Relaxed structures from a DFT study of EtI adsorbed on Si(100)-(2×1), with one H on each dimer atom

They can include metastable forms and reference structures, such as a clean host or a free molecule. Learned potentials proposed many of the starting structures, and made any amorphous part.

A slab (C2H29ISi56), relaxed in r2SCAN+rVV10 with the first 32 atoms held:
88
Lattice="10.8715 0 0 0 10.8715 0 0 0 31" pbc="T T F"
H 0.806 0.806 5.006
H 6.239 0.804 5
H 1.912 1.912 5.006
H 7.35 1.914 5
H 3.524 3.524 5.006
H 8.957 3.522 5
H 4.63 4.63 5.006
H 10.068 4.632 5
H 0.804 6.239 5
H 6.242 6.242 5.006
H 7.348 7.348 5.006
H 1.914 7.35 5
H 3.522 8.957 5
H 8.959 8.959 5.006
H 4.632 10.068 5
H 10.066 10.066 5.006
Si 0 0 5.928
Si 5.436 0 5.928
Si 2.718 2.718 5.928
Si 8.154 2.718 5.928
Si 0 5.436 5.928
Si 5.436 5.436 5.928
Si 2.718 8.154 5.928
Si 8.154 8.154 5.928
Si 4.077 1.359 7.287
Si 9.513 1.359 7.287
Si 1.359 4.077 7.287
Si 6.795 4.077 7.287
Si 4.077 6.795 7.287
Si 9.513 6.795 7.287
Si 1.359 9.513 7.287
Si 6.795 9.513 7.287
Si 8.131 0.022 8.644
Si 5.458 2.695 8.644
Si 10.849 2.742 8.643
Si 8.179 5.413 8.643
Si 2.693 5.459 8.645
Si 0.023 8.13 8.645
Si 5.413 8.177 8.643
Si 2.741 10.849 8.643
Si 1.359 1.361 9.916
Si 4.073 4.075 9.919
Si 6.797 6.795 9.915
Si 9.511 9.51 9.92
Si 6.794 1.359 10.083
Si 9.518 4.081 10.084
Si 1.356 6.793 10.087
Si 4.074 9.51 10.081
Si 0 0.001 11.229
Si 2.713 2.719 11.238
Si 5.437 5.436 11.226
Si 8.155 8.148 11.238
Si 8.157 2.721 11.477
Si 0.001 5.436 11.497
Si 2.716 8.152 11.485
Si 5.432 10.868 11.479
Si 9.59 1.288 12.718
Si 4 1.43 12.72
Si 1.437 4.002 12.742
Si 6.723 4.155 12.714
Si 4.154 6.715 12.72
Si 9.432 6.868 12.741
Si 6.865 9.435 12.72
Si 1.28 9.59 12.723
Si 2.21 0.505 13.944
Si 0.505 2.206 13.949
Si 4.944 3.213 13.929
Si 3.249 4.915 13.938
Si 5.937 7.647 13.942
Si 10.349 8.678 13.935
Si 8.649 10.377 13.931
Si 7.636 5.94 13.95
H 2.588 0.122 15.338
H 0.117 2.561 15.348
H 5.322 2.84 15.325
H 2.915 5.274 15.343
H 7.987 5.554 15.347
H 5.552 8.026 15.335
H 10.71 8.339 15.339
H 8.277 10.753 15.329
H 2.177 7.827 15.932
I 0.147 5.5 16.918
C 2.319 7.683 17.005
H 3.079 6.916 17.148
H 2.697 8.622 17.421
H 0.252 8.074 17.556
C 1.028 7.327 17.697
H 1.156 7.127 18.757

A slab (C2H29ISi56), relaxed in r2SCAN+rVV10 with the first 32 atoms held:
88
Lattice="10.8715 0 0 0 10.8715 0 0 0 31" pbc="T T F"
H 0.806 0.806 5.006
H 6.239 0.804 5
H 1.912 1.912 5.006
H 7.35 1.914 5
H 3.524 3.524 5.006
H 8.957 3.522 5
H 4.63 4.63 5.006
H 10.068 4.632 5
H 0.804 6.239 5
H 6.242 6.242 5.006
H 7.348 7.348 5.006
H 1.914 7.35 5
H 3.522 8.957 5
H 8.959 8.959 5.006
H 4.632 10.068 5
H 10.066 10.066 5.006
Si 0 0 5.928
Si 5.436 0 5.928
Si 2.718 2.718 5.928
Si 8.154 2.718 5.928
Si 0 5.436 5.928
Si 5.436 5.436 5.928
Si 2.718 8.154 5.928
Si 8.154 8.154 5.928
Si 4.077 1.359 7.287
Si 9.513 1.359 7.287
Si 1.359 4.077 7.287
Si 6.795 4.077 7.287
Si 4.077 6.795 7.287
Si 9.513 6.795 7.287
Si 1.359 9.513 7.287
Si 6.795 9.513 7.287
Si 8.131 0.024 8.644
Si 5.458 2.697 8.643
Si 10.849 2.74 8.644
Si 8.175 5.413 8.644
Si 2.695 5.461 8.644
Si 0.026 8.131 8.643
Si 5.411 8.177 8.644
Si 2.741 10.846 8.643
Si 1.358 1.355 9.916
Si 4.078 4.081 9.919
Si 6.791 6.794 9.92
Si 9.518 9.514 9.915
Si 6.793 1.36 10.082
Si 9.512 4.079 10.082
Si 1.364 6.799 10.086
Si 4.073 9.509 10.086
Si 2.719 2.714 11.225
Si 5.429 5.443 11.245
Si 8.159 8.153 11.224
Si 0.003 10.869 11.239
Si 5.432 -0.001 11.479
Si 8.152 2.72 11.48
Si 0.002 5.44 11.479
Si 2.717 8.155 11.501
Si 9.586 1.286 12.721
Si 3.998 1.432 12.721
Si 1.435 3.998 12.709
Si 6.719 4.153 12.723
Si 9.441 6.874 12.721
Si 6.875 9.438 12.708
Si 1.281 9.591 12.743
Si 4.149 6.722 12.754
Si 2.204 0.522 13.948
Si 0.501 2.22 13.935
Si 4.931 3.218 13.937
Si 3.22 4.91 13.94
Si 7.654 5.942 13.937
Si 5.963 7.652 13.936
Si 10.352 8.667 13.948
Si 8.652 10.37 13.936
H 2.579 0.176 15.35
H 0.126 2.607 15.329
H 5.305 2.843 15.335
H 2.815 5.238 15.337
H 8.028 5.57 15.335
H 5.636 8.061 15.332
H 10.7 8.292 15.35
H 8.265 10.745 15.329
H 4.642 6.29 16.585
I 2.765 8.155 16.744
C 4.215 6.723 17.487
H 5.805 8.14 17.834
H 3.617 5.974 17.999
C 5.247 7.374 18.372
H 5.956 6.613 18.711
H 4.792 7.832 19.249

A slab (C2H29ISi56), relaxed in r2SCAN+rVV10 with the first 32 atoms held:
88
Lattice="10.8715 0 0 0 10.8715 0 0 0 31" pbc="T T F"
H 0.806 0.806 5.006
H 6.239 0.804 5
H 1.912 1.912 5.006
H 7.35 1.914 5
H 3.524 3.524 5.006
H 8.957 3.522 5
H 4.63 4.63 5.006
H 10.068 4.632 5
H 0.804 6.239 5
H 6.242 6.242 5.006
H 7.348 7.348 5.006
H 1.914 7.35 5
H 3.522 8.957 5
H 8.959 8.959 5.006
H 4.632 10.068 5
H 10.066 10.066 5.006
Si 0 0 5.928
Si 5.436 0 5.928
Si 2.718 2.718 5.928
Si 8.154 2.718 5.928
Si 0 5.436 5.928
Si 5.436 5.436 5.928
Si 2.718 8.154 5.928
Si 8.154 8.154 5.928
Si 4.077 1.359 7.287
Si 9.513 1.359 7.287
Si 1.359 4.077 7.287
Si 6.795 4.077 7.287
Si 4.077 6.795 7.287
Si 9.513 6.795 7.287
Si 1.359 9.513 7.287
Si 6.795 9.513 7.287
Si 8.131 0.021 8.643
Si 5.458 2.695 8.644
Si 10.848 2.744 8.643
Si 8.178 5.413 8.644
Si 2.693 5.459 8.643
Si 0.024 8.129 8.644
Si 5.415 8.177 8.644
Si 2.741 10.85 8.644
Si 1.36 1.365 9.915
Si 4.073 4.076 9.917
Si 6.798 6.796 9.92
Si 9.511 9.509 9.918
Si 6.796 1.358 10.082
Si 9.516 4.081 10.086
Si 1.357 6.791 10.086
Si 4.078 9.512 10.082
Si -0.001 0.004 11.222
Si 2.715 2.721 11.239
Si 5.432 5.437 11.228
Si 8.161 8.148 11.243
Si 8.156 2.719 11.479
Si 0.001 5.436 11.498
Si 2.719 8.152 11.48
Si 5.437 10.87 11.483
Si 9.591 1.284 12.717
Si 4.003 1.434 12.723
Si 1.433 3.997 12.741
Si 6.716 4.152 12.713
Si 4.151 6.717 12.725
Si 9.444 6.872 12.749
Si 6.872 9.436 12.725
Si 1.284 9.594 12.706
Si 2.214 0.5 13.936
Si 0.509 2.197 13.948
Si 4.934 3.222 13.94
Si 3.232 4.925 13.947
Si 7.639 5.936 13.938
Si 5.942 7.645 13.943
Si 10.373 8.682 13.939
Si 8.661 10.371 13.937
H 2.59 0.112 15.328
H 0.128 2.546 15.346
H 5.319 2.848 15.334
H 2.878 5.303 15.349
H 7.981 5.529 15.332
H 5.568 8.019 15.34
H 10.78 8.353 15.333
H 8.287 10.749 15.334
H 8.578 7.662 16.539
I 0.131 5.509 16.862
C 8.825 7.559 17.596
H 8.471 5.415 17.662
H 9.616 8.272 17.831
C 9.226 6.147 17.938
H 7.937 7.828 18.176
H 9.492 6.022 18.984

A slab (C2H29ISi56), relaxed in r2SCAN+rVV10 with the first 32 atoms held:
88
Lattice="10.8715 0 0 0 10.8715 0 0 0 31" pbc="T T F"
H 0.806 0.806 5.006
H 6.239 0.804 5
H 1.912 1.912 5.006
H 7.35 1.914 5
H 3.524 3.524 5.006
H 8.957 3.522 5
H 4.63 4.63 5.006
H 10.068 4.632 5
H 0.804 6.239 5
H 6.242 6.242 5.006
H 7.348 7.348 5.006
H 1.914 7.35 5
H 3.522 8.957 5
H 8.959 8.959 5.006
H 4.632 10.068 5
H 10.066 10.066 5.006
Si 0 0 5.928
Si 5.436 0 5.928
Si 2.718 2.718 5.928
Si 8.154 2.718 5.928
Si 0 5.436 5.928
Si 5.436 5.436 5.928
Si 2.718 8.154 5.928
Si 8.154 8.154 5.928
Si 4.077 1.359 7.287
Si 9.513 1.359 7.287
Si 1.359 4.077 7.287
Si 6.795 4.077 7.287
Si 4.077 6.795 7.287
Si 9.513 6.795 7.287
Si 1.359 9.513 7.287
Si 6.795 9.513 7.287
Si 8.131 0.026 8.643
Si 5.461 2.695 8.643
Si 10.847 2.741 8.645
Si 8.177 5.412 8.645
Si 2.695 5.459 8.642
Si 0.023 8.131 8.643
Si 5.412 8.176 8.644
Si 2.74 10.849 8.645
Si 1.355 1.358 9.92
Si 4.078 4.077 9.915
Si 6.793 6.793 9.919
Si 9.513 9.516 9.915
Si 6.799 1.364 10.084
Si 9.509 4.074 10.088
Si 1.356 6.792 10.081
Si 4.076 9.513 10.083
Si 10.865 0.002 11.239
Si 2.719 2.719 11.228
Si 5.436 5.431 11.237
Si 8.152 8.157 11.227
Si 5.439 0.005 11.478
Si 8.153 2.719 11.498
Si 10.869 5.434 11.484
Si 2.713 8.152 11.479
Si 9.587 1.282 12.744
Si 4.005 1.438 12.717
Si 1.436 3.998 12.722
Si 6.714 4.152 12.74
Si 4.145 6.717 12.72
Si 9.432 6.875 12.719
Si 6.873 9.444 12.717
Si 1.28 9.583 12.722
Si 2.224 0.496 13.931
Si 0.527 2.197 13.938
Si 3.221 4.928 13.943
Si 7.628 5.966 13.93
Si 5.928 7.663 13.929
Si 10.361 8.658 13.944
Si 4.921 3.223 13.953
Si 8.656 10.36 13.955
H 2.6 0.122 15.327
H 0.195 2.555 15.345
H 5.279 2.837 15.349
H 2.835 5.308 15.337
H 7.982 5.631 15.336
H 5.557 8.036 15.327
H 10.739 8.269 15.337
H 8.27 10.716 15.351
H 10.062 4.803 16.007
I 8.383 3 16.997
C 9.927 4.527 17.051
H 10.811 4.002 17.403
H 8.626 6.17 17.571
C 9.54 5.693 17.923
H 10.343 6.436 17.896
H 9.394 5.388 18.959
